Relaxed structures from a DFT study of the reaction O-H* + HfCl4 → O-HfCl3* + HCl (first ligand exchange) on amorphous InGaZnO4 with 6.9 OH per nm²

They can include metastable forms and reference structures, such as a clean host or a free molecule. Learned potentials proposed many of the starting structures, and made any amorphous part.

A slab (Ga12H14In12O55Zn12), relaxed in r2SCAN+rVV10 with the first 49 atoms held:
105
Lattice="10.829 0 0 0.3179 10.7511 0 0 0 27.5" pbc="T T F"
H 6.159 1.301 6.038
H 9.985 6.903 6
O 6.706 1.677 6.732
H 1.831 8.44 6.737
O 10.09 6.826 6.95
O 8.868 9.608 7.05
H 6.772 5.285 7.134
O 2.513 8.651 7.381
H 3.297 10.146 7.561
Zn 3.717 7.121 7.902
Zn 6.086 3.032 8.03
O 6.423 4.947 7.963
O 2.601 5.678 8.016
In 7.698 0.346 8.124
Zn 0.766 6.134 8.088
Ga 9.493 8.29 8.071
O 3.888 10.652 8.162
O 5.386 7.717 8.442
O 4.489 2.702 9.114
O 0.259 7.92 9.051
O 1.716 3.176 9.243
Zn 1.709 9.127 9.236
Ga 4.83 9.322 9.173
O 7.258 2.042 9.269
In 2.622 1.39 9.402
H 9.552 5.044 9.396
O 10.501 5.272 9.447
O 6.345 10.305 9.376
O 8.415 7.617 9.45
In 3.377 4.463 9.578
In 6.727 6.307 9.645
O 9.246 10.389 9.787
O 0.994 0.127 9.881
O 3.435 8.629 10.243
In 5.629 1.426 10.6
O 8.09 4.944 10.619
O 4.987 5.459 10.582
Ga 10.218 0.599 10.681
O 9.913 2.411 10.734
Zn 8.079 2.971 10.749
In 10.23 7.105 10.838
In 7.68 9.351 10.783
In 0.573 3.853 10.89
O 3.678 0.929 11.12
O 2.184 5.177 11.183
Zn 4.381 7.154 11.381
O 6.287 7.765 11.385
O 6.467 2.804 11.964
Zn 2.419 8.977 11.968
O 0.566 8.504 11.879
O 6.586 0.078 11.97
O 1.538 2.359 12.115
O 10.4 5.537 12.213
Zn 5.675 4.578 12.291
Ga 8.679 4.978 12.436
O 8.771 8.32 12.434
O 9.962 0.343 12.521
Ga 2.892 1.193 12.862
O 3.295 7.318 12.902
Ga 7.124 7.546 13.088
Ga 10.279 9.336 13.079
O 8.907 3.296 13.191
O 7.184 5.717 13.214
In 2.3 5.432 13.278
O 3.043 10.109 13.325
In 10.751 2.176 13.441
In 6.53 1.258 13.597
O 4.258 4.61 13.656
O 4.443 1.652 13.882
Zn 4.096 8.613 14.147
O 5.997 8.493 14.176
O 1.632 1.341 14.452
O 0.959 4.068 14.527
Ga 4.73 3.245 14.76
O 1.319 6.592 14.832
O 10.811 9.622 14.822
O 6.595 2.936 15.012
Ga 8.396 3.347 14.995
O 7.422 0.038 15.063
Zn 1.892 10.298 15.183
H 1.856 7.279 15.283
O 9.735 2.106 15.437
O 8.367 7.912 15.415
O 9.11 4.923 15.544
Ga 7.023 9.175 15.556
Zn 9.224 0.305 15.727
Ga 0.194 5.356 15.746
O 2.911 8.69 15.732
In 1.498 2.569 16.089
Zn 10.268 8.411 16.217
O 3.618 3.182 16.272
Ga 8.453 6.384 16.475
H 3.385 8.761 16.568
H 3.707 3.937 16.865
O 10.275 6.675 16.938
O 1.414 0.682 17.009
O 6.064 9.055 17.094
O 0.959 4.287 17.185
O 9.948 10.028 17.341
H 0.643 0.434 17.537
O 7.042 6.094 17.526
H 5.973 9.891 17.557
H 6.57 6.928 17.657
H 0.482 4.333 18.018
H 9.294 9.952 18.04

A slab (Cl4Ga12H14HfIn12O55Zn12), relaxed in r2SCAN+rVV10 with the first 49 atoms held:
110
Lattice="10.829 0 0 0.3179 10.7511 0 0 0 27.5" pbc="T T F"
H 6.159 1.301 6.038
H 9.985 6.903 6
O 6.706 1.677 6.732
H 1.831 8.44 6.737
O 10.09 6.826 6.95
O 8.868 9.608 7.05
H 6.772 5.285 7.134
O 2.513 8.651 7.381
H 3.297 10.146 7.561
Zn 3.717 7.121 7.902
Zn 6.086 3.032 8.03
O 6.423 4.947 7.963
O 2.601 5.678 8.016
In 7.698 0.346 8.124
Zn 0.766 6.134 8.088
Ga 9.493 8.29 8.071
O 3.888 10.652 8.162
O 5.386 7.717 8.442
O 4.489 2.702 9.114
O 0.259 7.92 9.051
O 1.716 3.176 9.243
Zn 1.709 9.127 9.236
Ga 4.83 9.322 9.173
O 7.258 2.042 9.269
In 2.622 1.39 9.402
H 9.552 5.044 9.396
O 10.501 5.272 9.447
O 6.345 10.305 9.376
O 8.415 7.617 9.45
In 3.377 4.463 9.578
In 6.727 6.307 9.645
O 9.246 10.389 9.787
O 0.994 0.127 9.881
O 3.435 8.629 10.243
In 5.629 1.426 10.6
O 8.09 4.944 10.619
O 4.987 5.459 10.582
Ga 10.218 0.599 10.681
O 9.913 2.411 10.734
Zn 8.079 2.971 10.749
In 10.23 7.105 10.838
In 7.68 9.351 10.783
In 0.573 3.853 10.89
O 3.678 0.929 11.12
O 2.184 5.177 11.183
Zn 4.381 7.154 11.381
O 6.287 7.765 11.385
O 6.467 2.804 11.964
Zn 2.419 8.977 11.968
O 0.563 8.51 11.879
O 6.593 0.082 11.972
O 1.533 2.364 12.137
O 10.4 5.542 12.212
Zn 5.673 4.568 12.277
Ga 8.674 4.989 12.43
O 8.76 8.327 12.441
O 9.962 0.35 12.518
Ga 2.89 1.199 12.864
O 3.301 7.318 12.901
Ga 7.11 7.55 13.096
Ga 10.269 9.346 13.07
O 8.921 3.327 13.206
O 7.177 5.722 13.21
In 2.302 5.425 13.268
O 3.042 10.116 13.321
In 10.744 2.175 13.468
In 6.491 1.222 13.62
O 4.228 4.561 13.6
O 4.422 1.659 13.907
Zn 4.085 8.599 14.159
O 5.999 8.582 14.153
O 1.609 1.333 14.479
O 0.968 4.036 14.555
Ga 4.742 3.27 14.769
O 1.287 6.574 14.776
O 10.773 9.637 14.82
O 6.591 2.916 15.002
Ga 8.381 3.327 14.996
O 7.376 0.024 15.126
H 1.821 7.295 15.188
Zn 1.867 10.292 15.154
O 9.694 2.074 15.425
O 8.341 7.819 15.365
Ga 7.062 9.131 15.548
O 9.1 4.865 15.648
O 2.797 8.652 15.65
Zn 9.198 0.312 15.815
Ga 0.239 5.327 15.763
In 1.607 2.575 16.106
Cl 5.445 6.16 16.132
Zn 10.312 8.402 16.189
O 3.689 3.18 16.312
Ga 8.533 6.38 16.477
H 3.095 8.559 16.569
H 3.84 3.896 16.947
O 10.344 6.68 16.918
O 1.324 0.697 17.023
O 1.006 4.275 17.187
O 6.246 8.91 17.228
O 9.515 9.836 17.313
H 1.81 0.466 17.821
H 6.547 9.597 17.838
H 0.678 4.383 18.084
O 7.614 6.393 18.091
H 10.041 10.133 18.061
Hf 5.596 7.138 18.393
Cl 3.455 8.224 18.645
H 8.21 6.628 18.815
Cl 4.851 5.093 19.344
Cl 6.619 8.188 20.273

A slab (Cl4Ga12H14HfIn12O55Zn12), relaxed in r2SCAN+rVV10 with the first 49 atoms held:
110
Lattice="10.829 0 0 0.3179 10.7511 0 0 0 27.5" pbc="T T F"
H 6.159 1.301 6.038
H 9.985 6.903 6
O 6.706 1.677 6.732
H 1.831 8.44 6.737
O 10.09 6.826 6.95
O 8.868 9.608 7.05
H 6.772 5.285 7.134
O 2.513 8.651 7.381
H 3.297 10.146 7.561
Zn 3.717 7.121 7.902
Zn 6.086 3.032 8.03
O 6.423 4.947 7.963
O 2.601 5.678 8.016
In 7.698 0.346 8.124
Zn 0.766 6.134 8.088
Ga 9.493 8.29 8.071
O 3.888 10.652 8.162
O 5.386 7.717 8.442
O 4.489 2.702 9.114
O 0.259 7.92 9.051
O 1.716 3.176 9.243
Zn 1.709 9.127 9.236
Ga 4.83 9.322 9.173
O 7.258 2.042 9.269
In 2.622 1.39 9.402
H 9.552 5.044 9.396
O 10.501 5.272 9.447
O 6.345 10.305 9.376
O 8.415 7.617 9.45
In 3.377 4.463 9.578
In 6.727 6.307 9.645
O 9.246 10.389 9.787
O 0.994 0.127 9.881
O 3.435 8.629 10.243
In 5.629 1.426 10.6
O 8.09 4.944 10.619
O 4.987 5.459 10.582
Ga 10.218 0.599 10.681
O 9.913 2.411 10.734
Zn 8.079 2.971 10.749
In 10.23 7.105 10.838
In 7.68 9.351 10.783
In 0.573 3.853 10.89
O 3.678 0.929 11.12
O 2.184 5.177 11.183
Zn 4.381 7.154 11.381
O 6.287 7.765 11.385
O 6.467 2.804 11.964
Zn 2.419 8.977 11.968
O 0.561 8.509 11.881
O 6.597 0.079 11.98
O 1.532 2.364 12.129
O 10.403 5.544 12.21
Zn 5.67 4.564 12.281
Ga 8.679 4.987 12.428
O 9.964 0.348 12.522
O 8.755 8.328 12.456
Ga 2.894 1.198 12.868
O 3.301 7.313 12.9
Ga 7.101 7.546 13.079
Ga 10.274 9.343 13.079
O 8.928 3.33 13.206
O 7.184 5.723 13.209
In 2.3 5.419 13.271
O 3.049 10.112 13.319
In 10.757 2.176 13.474
In 6.496 1.225 13.625
O 4.233 4.567 13.611
O 4.433 1.662 13.9
Zn 4.079 8.597 14.156
O 5.999 8.551 14.163
O 1.643 1.343 14.466
O 0.966 4.034 14.561
Ga 4.747 3.27 14.776
O 1.286 6.572 14.774
O 10.765 9.634 14.831
O 6.599 2.912 14.997
Ga 8.388 3.335 14.996
O 7.328 0.028 15.188
H 1.819 7.297 15.183
Zn 1.863 10.307 15.181
O 9.687 2.064 15.415
O 8.369 7.885 15.497
O 2.798 8.648 15.647
Ga 7.027 9.119 15.572
O 9.103 4.874 15.654
Zn 9.176 0.291 15.781
Ga 0.244 5.329 15.772
In 1.602 2.563 16.118
Cl 5.701 6.04 16.151
Zn 10.343 8.416 16.25
O 3.689 3.162 16.309
Ga 8.534 6.373 16.513
H 3.085 8.558 16.57
O 10.358 6.674 16.936
O 1.451 0.669 17.002
H 3.877 3.817 16.997
O 1 4.265 17.19
O 6.152 8.872 17.228
O 9.946 10.004 17.369
H 0.733 0.442 17.605
H 5.785 9.677 17.612
H 0.721 4.4 18.098
H 9.334 9.926 18.105
O 7.689 6.45 18.173
Hf 5.636 7.067 18.426
Cl 3.486 8.123 18.626
H 8.291 6.682 18.891
Cl 4.852 4.987 19.266
Cl 6.553 8.055 20.382

A slab (Cl4Ga12H14HfIn12O55Zn12), relaxed in r2SCAN+rVV10 with the first 49 atoms held:
110
Lattice="10.829 0 0 0.3179 10.7511 0 0 0 27.5" pbc="T T F"
H 6.159 1.301 6.038
H 9.985 6.903 6
O 6.706 1.677 6.732
H 1.831 8.44 6.737
O 10.09 6.826 6.95
O 8.868 9.608 7.05
H 6.772 5.285 7.134
O 2.513 8.651 7.381
H 3.297 10.146 7.561
Zn 3.717 7.121 7.902
Zn 6.086 3.032 8.03
O 6.423 4.947 7.963
O 2.601 5.678 8.016
In 7.698 0.346 8.124
Zn 0.766 6.134 8.088
Ga 9.493 8.29 8.071
O 3.888 10.652 8.162
O 5.386 7.717 8.442
O 4.489 2.702 9.114
O 0.259 7.92 9.051
O 1.716 3.176 9.243
Zn 1.709 9.127 9.236
Ga 4.83 9.322 9.173
O 7.258 2.042 9.269
In 2.622 1.39 9.402
H 9.552 5.044 9.396
O 10.501 5.272 9.447
O 6.345 10.305 9.376
O 8.415 7.617 9.45
In 3.377 4.463 9.578
In 6.727 6.307 9.645
O 9.246 10.389 9.787
O 0.994 0.127 9.881
O 3.435 8.629 10.243
In 5.629 1.426 10.6
O 8.09 4.944 10.619
O 4.987 5.459 10.582
Ga 10.218 0.599 10.681
O 9.913 2.411 10.734
Zn 8.079 2.971 10.749
In 10.23 7.105 10.838
In 7.68 9.351 10.783
In 0.573 3.853 10.89
O 3.678 0.929 11.12
O 2.184 5.177 11.183
Zn 4.381 7.154 11.381
O 6.287 7.765 11.385
O 6.467 2.804 11.964
Zn 2.419 8.977 11.968
O 0.549 8.533 11.862
O 6.545 0.053 11.981
O 1.526 2.368 12.149
O 10.398 5.525 12.196
Zn 5.669 4.558 12.276
Ga 8.678 4.983 12.419
O 9.959 0.316 12.525
O 8.753 8.303 12.483
Ga 2.891 1.203 12.887
O 3.333 7.35 12.914
Ga 7.086 7.535 13.049
Ga 10.282 9.312 13.128
O 8.945 3.309 13.174
In 2.347 5.471 13.247
O 7.18 5.709 13.194
O 3.059 10.123 13.322
In 10.733 2.113 13.456
In 6.467 1.204 13.629
O 4.298 4.671 13.675
O 4.414 1.741 13.912
Zn 4.082 8.655 14.218
O 6.001 8.329 14.271
O 1.008 6.721 14.411
O 1.591 1.33 14.493
O 1.071 4.114 14.566
Ga 4.792 3.337 14.82
Ga 8.379 3.371 14.948
O 10.702 9.563 14.901
O 6.62 2.866 15.001
H 1.521 7.348 14.965
O 7.751 10.68 15.015
Zn 1.804 10.304 15.28
O 9.674 2.128 15.445
O 9.021 5.062 15.398
Ga 10.894 5.417 15.443
H 5.737 6.042 15.379
O 2.748 8.634 15.671
Ga 6.914 9.178 15.66
Zn 9.185 0.309 15.777
O 8.208 7.873 16.004
In 1.6 2.639 16.101
O 6.117 5.55 16.119
O 3.649 3.287 16.311
Ga 7.815 6.129 16.395
Zn 10.109 8.38 16.425
H 3.172 8.605 16.538
O 5.539 9.433 16.798
H 3.752 4.035 16.922
O 10.789 6.646 16.87
O 1.465 0.758 17.012
O 0.327 4.041 17.196
H 10.339 3.534 17.317
H 5.557 10.264 17.279
O 9.925 10.061 17.393
H 0.868 0.558 17.741
H 9.411 10.055 18.204
Cl 2.727 5.724 18.295
Cl 8.412 5.509 18.467
Hf 0.366 5.785 18.639
Cl 10.953 7.796 19.834
Cl 10.883 4.127 20.312

A slab (Cl4Ga12H14HfIn12O55Zn12), relaxed in r2SCAN+rVV10 with the first 49 atoms held:
110
Lattice="10.829 0 0 0.3179 10.7511 0 0 0 27.5" pbc="T T F"
H 6.159 1.301 6.038
H 9.985 6.903 6
O 6.706 1.677 6.732
H 1.832 8.44 6.737
O 10.09 6.826 6.95
O 8.868 9.608 7.05
H 6.772 5.285 7.134
O 2.513 8.651 7.381
H 3.297 10.146 7.561
Zn 3.717 7.121 7.902
Zn 6.086 3.032 8.03
O 6.423 4.947 7.963
O 2.601 5.678 8.016
In 7.698 0.346 8.124
Zn 0.766 6.134 8.088
Ga 9.493 8.29 8.071
O 3.888 10.652 8.162
O 5.386 7.717 8.442
O 4.489 2.702 9.114
O 0.259 7.92 9.051
O 1.716 3.176 9.243
Zn 1.709 9.127 9.236
Ga 4.83 9.322 9.173
O 7.258 2.042 9.269
In 2.622 1.39 9.402
H 9.552 5.044 9.396
O 10.501 5.272 9.447
O 8.415 7.617 9.45
O 6.345 10.305 9.376
In 3.377 4.463 9.578
In 6.727 6.307 9.645
O 9.246 10.39 9.787
O 0.994 0.127 9.881
O 3.435 8.628 10.243
In 5.629 1.426 10.6
O 8.09 4.944 10.619
O 4.987 5.459 10.582
Ga 10.218 0.599 10.681
O 9.913 2.411 10.734
Zn 8.079 2.971 10.749
In 10.23 7.105 10.838
In 7.68 9.351 10.783
In 0.573 3.853 10.89
O 3.678 0.929 11.12
O 2.184 5.177 11.183
Zn 4.381 7.154 11.381
O 6.286 7.765 11.385
O 6.467 2.804 11.964
Zn 2.419 8.978 11.968
O 0.561 8.51 11.88
O 6.598 0.08 11.98
O 1.533 2.364 12.129
O 10.403 5.544 12.21
Zn 5.67 4.564 12.28
Ga 8.679 4.989 12.428
O 9.965 0.348 12.522
O 8.755 8.328 12.457
Ga 2.894 1.198 12.868
O 3.3 7.312 12.899
Ga 7.1 7.547 13.08
Ga 10.274 9.343 13.078
O 8.928 3.331 13.205
O 7.183 5.724 13.209
In 2.297 5.418 13.269
O 3.05 10.111 13.321
In 10.757 2.177 13.474
In 6.495 1.224 13.626
O 4.23 4.564 13.606
O 4.433 1.662 13.901
Zn 4.079 8.592 14.159
O 5.999 8.557 14.161
O 1.644 1.343 14.466
O 0.968 4.032 14.561
Ga 4.747 3.271 14.774
O 1.281 6.572 14.771
O 10.764 9.635 14.83
O 6.599 2.914 14.996
Ga 8.387 3.335 14.994
O 7.328 0.029 15.19
H 1.816 7.295 15.18
Zn 1.865 10.305 15.178
O 9.685 2.064 15.414
O 8.367 7.884 15.497
O 9.104 4.876 15.649
O 2.795 8.643 15.647
Ga 7.025 9.12 15.573
Zn 9.176 0.291 15.782
Ga 0.243 5.327 15.77
In 1.606 2.562 16.118
Cl 5.665 6.059 16.132
Zn 10.347 8.416 16.249
O 3.689 3.166 16.308
Ga 8.539 6.374 16.512
H 3.081 8.555 16.57
O 10.361 6.674 16.938
O 1.454 0.667 16.998
H 3.88 3.817 16.999
O 0.996 4.262 17.188
O 6.156 8.872 17.232
O 9.951 10.004 17.368
H 0.74 0.438 17.606
H 5.797 9.678 17.623
H 0.723 4.399 18.098
H 9.343 9.926 18.108
O 7.669 6.427 18.159
Hf 5.619 7.061 18.413
Cl 3.484 8.143 18.63
H 8.264 6.643 18.887
Cl 4.808 4.981 19.231
Cl 6.546 8.022 20.379

A slab (Cl3Ga12H13HfIn12O55Zn12), relaxed in r2SCAN+rVV10 with the first 49 atoms held:
108
Lattice="10.829 0 0 0.3179 10.7511 0 0 0 27.5" pbc="T T F"
H 6.159 1.301 6.038
H 9.985 6.903 6
O 6.706 1.677 6.732
H 1.831 8.44 6.737
O 10.09 6.826 6.95
O 8.868 9.608 7.05
H 6.772 5.285 7.134
O 2.513 8.651 7.381
H 3.297 10.146 7.561
Zn 3.717 7.121 7.902
Zn 6.086 3.032 8.03
O 6.423 4.947 7.963
O 2.601 5.678 8.016
In 7.698 0.346 8.124
Zn 0.766 6.134 8.088
Ga 9.493 8.29 8.071
O 3.888 10.652 8.162
O 5.386 7.717 8.442
O 4.489 2.702 9.114
O 0.259 7.92 9.051
O 1.716 3.176 9.243
Zn 1.709 9.127 9.236
Ga 4.83 9.322 9.173
O 7.258 2.042 9.269
In 2.622 1.39 9.402
H 9.552 5.044 9.396
O 10.501 5.272 9.447
O 6.345 10.305 9.376
O 8.415 7.617 9.45
In 3.377 4.463 9.578
In 6.727 6.307 9.645
O 9.246 10.389 9.787
O 0.994 0.127 9.881
O 3.435 8.629 10.243
In 5.629 1.426 10.6
O 8.09 4.944 10.619
O 4.987 5.459 10.582
Ga 10.218 0.599 10.681
O 9.913 2.411 10.734
Zn 8.079 2.971 10.749
In 10.23 7.105 10.838
In 7.68 9.351 10.783
In 0.573 3.853 10.89
O 3.678 0.929 11.12
O 2.184 5.177 11.183
Zn 4.381 7.154 11.381
O 6.287 7.765 11.385
O 6.467 2.804 11.964
Zn 2.419 8.977 11.968
O 0.557 8.523 11.858
O 6.561 0.073 11.982
O 10.431 5.542 12.202
O 1.527 2.364 12.276
Zn 5.696 4.585 12.27
Ga 8.705 4.993 12.426
O 8.755 8.309 12.432
O 10.002 0.356 12.538
Ga 2.911 1.227 12.827
O 3.269 7.353 12.885
Ga 7.106 7.545 13.082
Ga 10.252 9.335 13.059
O 8.939 3.326 13.169
O 7.202 5.719 13.21
In 2.248 5.45 13.274
O 2.967 10.183 13.317
In 6.454 1.248 13.621
In 10.764 2.196 13.639
O 4.233 4.675 13.579
O 4.365 1.72 13.904
O 5.958 8.455 14.16
Zn 4.072 8.577 14.185
O 0.98 4.055 14.606
Ga 4.722 3.352 14.715
O 1.186 6.654 14.712
O 10.713 9.573 14.817
O 1.46 1.318 14.874
O 6.541 2.988 14.926
Ga 8.308 3.434 14.937
Zn 1.796 10.193 14.962
O 7.224 0.014 15.118
H 1.739 7.322 15.177
O 9.444 2.054 15.407
O 9.12 4.954 15.505
O 8.312 8.009 15.573
O 2.791 8.669 15.647
Ga 6.864 9.14 15.632
Zn 9.047 0.211 15.657
Ga 0.198 5.416 15.764
In 1.726 2.752 16.325
O 3.776 3.437 16.298
Zn 10.232 8.478 16.396
Ga 8.416 6.385 16.478
H 3.154 8.728 16.541
H 3.892 4.246 16.811
H 10.163 2.107 16.853
O 10.212 6.69 16.96
O 5.671 8.949 16.973
O 1.273 4.659 17.164
O 6.907 5.916 17.307
O 10.014 10.206 17.339
O 0.063 2.004 17.531
H 6.395 6.703 17.536
H 5.632 9.677 17.6
Cl 2.674 0.904 17.958
H 0.892 4.778 18.041
Hf 0.245 0.186 18.457
Cl 1.597 8.75 18.647
Cl 10.21 0.615 20.571

A slab (Cl3Ga12H13HfIn12O55Zn12), relaxed in r2SCAN+rVV10 with the first 49 atoms held:
108
Lattice="10.829 0 0 0.3179 10.7511 0 0 0 27.5" pbc="T T F"
H 6.159 1.301 6.038
H 9.985 6.903 6
O 6.706 1.677 6.732
H 1.831 8.44 6.737
O 10.09 6.826 6.95
O 8.868 9.608 7.05
H 6.772 5.285 7.134
O 2.513 8.651 7.381
H 3.297 10.146 7.561
Zn 3.717 7.121 7.902
Zn 6.086 3.032 8.03
O 6.423 4.947 7.963
O 2.601 5.678 8.016
In 7.698 0.346 8.124
Zn 0.766 6.134 8.088
Ga 9.493 8.29 8.071
O 3.888 10.652 8.162
O 5.386 7.717 8.442
O 4.489 2.702 9.114
O 0.259 7.92 9.051
O 1.716 3.176 9.243
Zn 1.709 9.127 9.236
Ga 4.83 9.322 9.173
O 7.258 2.042 9.269
In 2.622 1.39 9.402
H 9.552 5.044 9.396
O 10.501 5.272 9.447
O 6.345 10.305 9.376
O 8.415 7.617 9.45
In 3.377 4.463 9.578
In 6.727 6.307 9.645
O 9.246 10.389 9.787
O 0.994 0.127 9.881
O 3.435 8.629 10.243
In 5.629 1.426 10.6
O 8.09 4.944 10.619
O 4.987 5.459 10.582
Ga 10.218 0.599 10.681
O 9.913 2.411 10.734
Zn 8.079 2.971 10.749
In 10.23 7.105 10.838
In 7.68 9.351 10.783
In 0.573 3.853 10.89
O 3.678 0.929 11.12
O 2.184 5.177 11.183
Zn 4.381 7.154 11.381
O 6.287 7.765 11.385
O 6.467 2.804 11.964
Zn 2.419 8.977 11.968
O 0.559 8.513 11.877
O 6.586 0.074 11.982
O 1.532 2.354 12.113
O 10.396 5.54 12.206
Zn 5.673 4.568 12.291
Ga 8.677 4.982 12.436
O 9.957 0.346 12.519
O 8.757 8.324 12.456
Ga 2.887 1.19 12.86
O 3.307 7.318 12.9
Ga 7.108 7.547 13.069
Ga 10.277 9.341 13.086
O 8.914 3.315 13.201
O 7.186 5.721 13.239
In 2.318 5.422 13.273
O 3.055 10.109 13.314
In 10.755 2.177 13.459
In 6.526 1.252 13.613
O 4.286 4.627 13.683
O 4.443 1.655 13.871
O 5.99 8.437 14.213
Zn 4.08 8.616 14.158
O 1.642 1.342 14.451
O 0.988 4.039 14.528
O 1.277 6.593 14.735
Ga 4.72 3.231 14.772
O 10.768 9.641 14.83
O 6.597 2.954 14.999
Ga 8.404 3.352 15.006
O 7.337 0.027 15.138
H 1.811 7.29 15.178
Zn 1.844 10.319 15.188
O 9.699 2.071 15.415
O 9.141 4.905 15.602
O 8.396 7.958 15.58
Ga 6.993 9.146 15.598
Ga 0.242 5.339 15.731
O 2.804 8.688 15.662
Zn 9.166 0.29 15.763
H 6.25 5.761 15.831
In 1.556 2.55 16.111
O 3.645 3.181 16.293
Zn 10.321 8.44 16.28
Ga 8.542 6.382 16.547
H 3.137 8.625 16.562
O 6.658 5.929 16.693
H 3.671 4.016 16.791
O 10.386 6.672 16.907
O 1.405 0.664 17.002
O 5.939 8.861 17.082
O 0.955 4.25 17.161
Cl 3.686 6.219 17.409
O 9.985 10.058 17.376
H 0.637 0.434 17.543
H 0.649 4.395 18.06
Hf 5.743 7.29 18.073
H 9.37 9.958 18.108
Cl 8.066 6.898 18.9
Cl 5.035 7.915 20.23

A slab (Cl3Ga12H13HfIn12O55Zn12), relaxed in r2SCAN+rVV10 with the first 49 atoms held:
108
Lattice="10.829 0 0 0.3179 10.7511 0 0 0 27.5" pbc="T T F"
H 6.159 1.301 6.038
H 9.985 6.903 6
O 6.706 1.677 6.732
H 1.831 8.44 6.737
O 10.09 6.826 6.95
O 8.868 9.608 7.05
H 6.772 5.285 7.134
O 2.513 8.651 7.381
H 3.297 10.146 7.561
Zn 3.717 7.121 7.902
Zn 6.086 3.032 8.03
O 6.423 4.947 7.963
O 2.601 5.678 8.016
In 7.698 0.346 8.124
Zn 0.766 6.134 8.088
Ga 9.493 8.29 8.071
O 3.888 10.652 8.162
O 5.386 7.717 8.442
O 4.489 2.702 9.114
O 0.259 7.92 9.051
O 1.716 3.176 9.243
Zn 1.709 9.127 9.236
Ga 4.83 9.322 9.173
O 7.258 2.042 9.269
In 2.622 1.39 9.402
H 9.552 5.044 9.396
O 10.501 5.272 9.447
O 6.345 10.305 9.376
O 8.415 7.617 9.45
In 3.377 4.463 9.578
In 6.727 6.307 9.645
O 9.246 10.389 9.787
O 0.994 0.127 9.881
O 3.435 8.629 10.243
In 5.629 1.426 10.6
O 8.09 4.944 10.619
O 4.987 5.459 10.582
Ga 10.218 0.599 10.681
O 9.913 2.411 10.734
Zn 8.079 2.971 10.749
In 10.23 7.105 10.838
In 7.68 9.351 10.783
In 0.573 3.853 10.89
O 3.678 0.929 11.12
O 2.184 5.177 11.183
Zn 4.381 7.154 11.381
O 6.287 7.765 11.385
O 6.467 2.804 11.964
Zn 2.419 8.977 11.968
O 0.56 8.508 11.882
O 6.594 0.081 11.978
O 1.535 2.353 12.114
O 10.401 5.539 12.209
Zn 5.676 4.574 12.289
Ga 8.68 4.983 12.433
O 9.964 0.342 12.521
O 8.759 8.321 12.456
Ga 2.891 1.185 12.862
O 3.3 7.316 12.899
Ga 7.106 7.544 13.072
Ga 10.277 9.337 13.091
O 8.912 3.306 13.186
O 7.187 5.72 13.225
In 2.307 5.428 13.272
O 3.052 10.105 13.323
In 10.758 2.172 13.457
In 6.529 1.265 13.607
O 4.264 4.614 13.651
O 4.447 1.654 13.878
O 5.99 8.473 14.183
Zn 4.076 8.599 14.169
O 1.644 1.338 14.454
O 0.98 4.04 14.528
Ga 4.714 3.245 14.758
O 1.287 6.59 14.772
O 10.772 9.627 14.838
O 6.593 2.982 15.018
Ga 8.406 3.353 14.986
O 7.367 0.044 15.112
H 1.823 7.289 15.215
Zn 1.855 10.308 15.193
O 9.704 2.086 15.417
O 9.129 4.931 15.547
O 8.361 7.953 15.564
Ga 6.983 9.179 15.57
Ga 0.239 5.337 15.734
O 2.809 8.665 15.68
Zn 9.184 0.301 15.771
In 1.561 2.554 16.107
O 3.644 3.206 16.285
Zn 10.313 8.454 16.313
Ga 8.566 6.398 16.514
H 3.179 8.609 16.568
H 3.673 4.038 16.787
H 6.386 5.35 16.783
O 10.356 6.67 16.939
O 1.412 0.671 16.998
O 5.907 8.969 17.038
O 0.958 4.261 17.16
O 6.938 5.938 17.315
O 9.992 10.074 17.382
Cl 4.001 6.207 17.496
H 0.658 0.443 17.558
H 0.684 4.42 18.067
H 9.361 9.928 18.096
Hf 5.885 7.581 18.288
Cl 8.163 7.807 19.1
Cl 4.792 8.331 20.221
